Relaxed structures: P-62m TaN(11-20) on P21/c ZrO2(110)

3 cells of TaN(11-20) on 2 of ZrO2(110), with [0001] along [1-11]; the film is strained by +0.8% and −2.0% in the plane and +0.4% along its normal. The learned potential PET-MAD placed the film on the substrate, for up to three pairs of terminations. DFT then relaxed up to 6 Å on each side of the interface, with the rest of the substrate held and the rest of the film rigid, and the same atoms of each slab alone.

The interface (45 N, 80 O, 45 Ta and 40 Zr atoms), relaxed in r2SCAN+rVV10:
210
Lattice="4.4875 7.2795 0 -6.1488 7.2795 0 0 0 44.8" pbc="T T F"
O -2.538 4.173 7.263
O 0.261 4.269 7.317
O -3.368 11.453 7.263
O -0.569 11.549 7.317
O -2.236 7.166 7.393
O 3.083 7.166 7.393
Zr 1.434 2.585 7.636
O -4.844 7.774 7.599
O 0.474 7.774 7.599
Zr 0.604 9.865 7.636
Zr -3.781 5.926 7.763
Zr 1.537 5.926 7.763
O -0.243 2.266 8.757
O -1.073 9.546 8.757
Zr -1.214 4.085 8.89
Zr -2.045 11.365 8.89
Zr -1.21 7.501 9.044
Zr 4.108 7.501 9.044
O -3.714 9.987 9.287
O 1.604 9.987 9.287
O 0.057 5.817 9.353
O -0.774 13.097 9.353
O -2.624 5.721 9.469
O 2.694 5.721 9.469
O -2.41 7.93 10.817
O 2.908 7.93 10.817
O -5.063 8.019 10.898
O 0.255 8.019 10.898
O -1.221 3.644 10.988
O -2.052 10.924 10.988
Zr -3.875 6.253 11.128
Zr 1.443 6.253 11.128
Zr -3.778 9.68 11.332
Zr 1.54 9.68 11.332
O 1.437 4.216 11.572
O 0.607 11.495 11.572
O -0.305 5.966 12.301
O -1.136 13.246 12.301
Zr -0.359 0.512 12.609
Zr -1.19 7.791 12.609
Zr -0.304 3.964 12.802
Zr -1.135 11.244 12.802
O -2.964 6.591 12.908
O 2.354 6.591 12.908
O 0.927 2.185 13.017
O 0.097 9.465 13.017
O -1.732 2.24 13.07
O -2.562 9.519 13.07
O -1.591 4.419 14.463
O 1.068 4.474 14.516
O -2.422 11.699 14.463
O 0.237 11.753 14.516
O -1.189 7.347 14.625
O 4.129 7.347 14.625
Zr -3.849 9.974 14.731
Zr 1.469 9.974 14.731
Zr -2.963 6.147 14.924
Zr 2.355 6.147 14.924
O -3.848 7.972 15.232
O 1.47 7.972 15.232
O 0.525 2.43 15.939
O -0.305 9.709 15.939
Zr -0.359 4.255 16.248
Zr -1.19 11.535 16.248
Zr -5.623 7.707 16.44
Zr -0.304 7.707 16.44
O -2.134 3.055 16.547
O -2.964 10.335 16.547
O -4.391 5.928 16.655
O 0.927 5.928 16.655
O -1.732 5.983 16.708
O 3.587 5.983 16.708
O -1.591 8.162 18.101
O 3.727 8.162 18.101
O -4.25 8.217 18.154
O 1.068 8.217 18.154
O -0.358 3.811 18.263
O -1.189 11.09 18.263
Zr -3.018 6.438 18.369
Zr 2.3 6.438 18.369
Zr -2.133 2.611 18.562
Zr -2.964 9.89 18.562
O -3.017 4.436 18.871
O 2.301 4.436 18.871
O -4.802 6.175 19.551
O 0.53 6.169 19.596
Zr -5.677 8.008 19.866
Zr -0.383 7.975 19.896
Zr 0.543 4.152 20.068
Zr -0.303 11.461 20.058
O -2.124 6.777 20.221
O 3.159 6.835 20.181
O -0.92 2.47 20.345
O -4.4 9.657 20.263
O 0.936 9.663 20.323
O -1.733 9.736 20.362
O -1.58 11.971 21.675
O -3.441 4.64 21.763
O -0.726 4.608 21.754
O 1.924 4.569 21.763
O -5.68 7.664 21.86
O -0.352 7.65 21.925
Zr -2.244 2.918 21.973
Zr -2.995 10.158 22.058
Zr 3.232 6.385 22.201
Zr -2.091 6.319 22.316
O -3.05 8.133 22.533
O 2.362 8.276 22.608
O 0.59 9.923 23.419
O 1.294 2.616 23.495
Zr 0.554 4.536 23.462
Zr -0.477 11.748 23.453
O 1.761 6.12 23.658
Zr -4.73 7.775 23.675
Zr 0.596 7.85 23.698
O -2.033 10.525 23.708
O -1.669 13.563 23.843
O -1.527 3.738 23.886
O -3.57 6.027 23.858
O -0.758 6.294 23.965
Ta -1.653 3.982 25.703
N 0.354 4.497 25.853
N -4.446 7.52 26.022
N -1.358 12.262 26.047
N -1.188 2.082 26.087
N 1.736 7.014 26.084
N -2.92 9.871 26.151
N 0.924 10.835 26.337
N -0.534 8.379 26.383
N -2.076 5.941 26.464
Ta -4.102 5.608 26.893
Ta 3.271 5.983 26.911
Ta -0.017 6.326 26.943
Ta -2.595 8.019 26.95
Ta -1.109 10.422 26.933
Ta 0.244 1.131 27.022
Ta 1.762 3.557 26.956
Ta 1.515 8.824 27.028
N -0.473 5.018 28.606
N -3.521 6.902 28.563
N 0.952 7.419 28.593
N -2.013 9.331 28.592
N -0.49 11.759 28.562
N -2.036 2.524 28.664
N 1.794 3.525 29.022
N 3.304 5.943 28.978
N 0.297 1.111 29.058
Ta -0.267 3.147 29.564
Ta 1.284 5.54 29.584
Ta -1.984 5.961 29.564
Ta -5.309 6.357 29.573
Ta 2.77 7.957 29.603
Ta -0.532 8.38 29.591
Ta -3.815 8.784 29.59
Ta 0.973 10.773 29.594
Ta -2.317 11.212 29.573
N -1.179 2.029 31.173
N 0.317 4.456 31.173
N 1.812 6.882 31.173
N -4.354 7.443 31.173
N -2.858 9.87 31.173
N -1.362 12.296 31.173
N -2.018 5.948 31.635
N -0.522 8.375 31.635
N 0.974 10.801 31.635
Ta 0.308 1.097 32.201
Ta 1.804 3.524 32.201
Ta -1.491 3.926 32.192
Ta -4.043 5.546 32.193
Ta 3.3 5.95 32.201
Ta 0.005 6.353 32.192
Ta -2.547 7.972 32.193
Ta 1.501 8.779 32.192
Ta -1.051 10.399 32.193
N -2.061 2.597 33.815
N -0.565 5.024 33.815
N -3.473 6.874 33.812
N 0.931 7.45 33.815
N -1.977 9.301 33.812
N -0.481 11.727 33.812
N 0.306 1.097 34.201
N 1.802 3.524 34.201
N 3.298 5.95 34.201
Ta -0.212 3.113 34.763
Ta 1.284 5.539 34.763
Ta -5.323 6.359 34.759
Ta 2.78 7.966 34.763
Ta -3.827 8.786 34.759
Ta -2.332 11.213 34.759
Ta -2.022 5.95 34.917
Ta -0.526 8.377 34.917
Ta 0.97 10.803 34.917
N -1.046 1.959 36.374
N 0.45 4.386 36.374
N 1.946 6.812 36.374
N -4.484 7.507 36.362
N -2.988 9.933 36.362
N -1.492 12.36 36.362
Ta -1.464 3.913 37.241
Ta -4.057 5.55 37.225
Ta 0.032 6.339 37.241
Ta -2.562 7.976 37.225
Ta 1.528 8.766 37.241
Ta -1.066 10.403 37.225
N -2.006 5.942 37.277
N -0.51 8.369 37.277
N 0.986 10.795 37.277
Ta 0.316 1.09 37.559
Ta 1.811 3.517 37.559
Ta 3.307 5.943 37.559

The strained slab of P-62m TaN(11-20) alone (45 N and 45 Ta atoms), relaxed in r2SCAN+rVV10:
90
Lattice="4.4875 7.2795 0 -6.1488 7.2795 0 0 0 25.6" pbc="T T F"
N -1.139 2.031 7.06
N 0.357 4.458 7.06
N 1.853 6.884 7.06
N -4.35 7.418 7.06
N -2.854 9.844 7.06
N -1.358 12.271 7.06
N -1.996 5.938 7.449
N -0.5 8.364 7.449
N 0.996 10.791 7.449
Ta 0.33 1.085 7.941
Ta 1.826 3.511 7.941
Ta -1.437 3.896 7.898
Ta -4.051 5.554 7.898
Ta 3.322 5.938 7.941
Ta 0.059 6.322 7.898
Ta -2.556 7.981 7.898
Ta 1.555 8.749 7.898
Ta -1.06 10.407 7.898
N -1.998 2.554 9.563
N -0.502 4.98 9.563
N -3.491 6.895 9.563
N 0.994 7.407 9.563
N -1.995 9.322 9.563
N -0.499 11.748 9.563
N 0.33 1.085 10.009
N 1.826 3.511 10.009
N 3.322 5.938 10.009
Ta -0.199 3.102 10.563
Ta 1.297 5.529 10.563
Ta -1.997 5.938 10.553
Ta -5.29 6.347 10.563
Ta 2.793 7.955 10.563
Ta -0.501 8.364 10.553
Ta -3.794 8.773 10.563
Ta 0.995 10.79 10.553
Ta -2.298 11.2 10.563
N -1.157 2.017 12.148
N 0.339 4.444 12.148
N 1.835 6.87 12.148
N -4.332 7.432 12.148
N -2.836 9.858 12.148
N -1.34 12.285 12.148
N -1.996 5.937 12.61
N -0.5 8.363 12.61
N 0.996 10.79 12.61
Ta 0.33 1.086 13.176
Ta 1.826 3.512 13.176
Ta -1.468 3.914 13.167
Ta -4.021 5.534 13.168
Ta 3.322 5.939 13.176
Ta 0.027 6.341 13.167
Ta -2.525 7.961 13.168
Ta 1.523 8.768 13.167
Ta -1.029 10.387 13.168
N -2.039 2.585 14.79
N -0.543 5.012 14.79
N -3.451 6.863 14.787
N 0.953 7.438 14.79
N -1.955 9.289 14.787
N -0.459 11.716 14.787
N 0.328 1.086 15.176
N 1.824 3.512 15.176
N 3.32 5.939 15.176
Ta -0.19 3.101 15.738
Ta 1.306 5.528 15.738
Ta -5.301 6.348 15.734
Ta 2.802 7.954 15.738
Ta -3.805 8.774 15.734
Ta -2.31 11.201 15.734
Ta -1.999 5.938 15.892
Ta -0.504 8.365 15.892
Ta 0.992 10.791 15.892
N -1.024 1.948 17.349
N 0.472 4.374 17.349
N 1.968 6.801 17.349
N -4.462 7.495 17.337
N -2.966 9.922 17.337
N -1.47 12.348 17.337
Ta -1.441 3.901 18.216
Ta -4.035 5.538 18.2
Ta 0.054 6.328 18.216
Ta -2.539 7.965 18.2
Ta 1.55 8.754 18.216
Ta -1.044 10.391 18.2
N -1.984 5.931 18.252
N -0.488 8.357 18.252
N 1.008 10.784 18.252
Ta 0.338 1.078 18.534
Ta 1.833 3.505 18.534
Ta 3.329 5.931 18.534
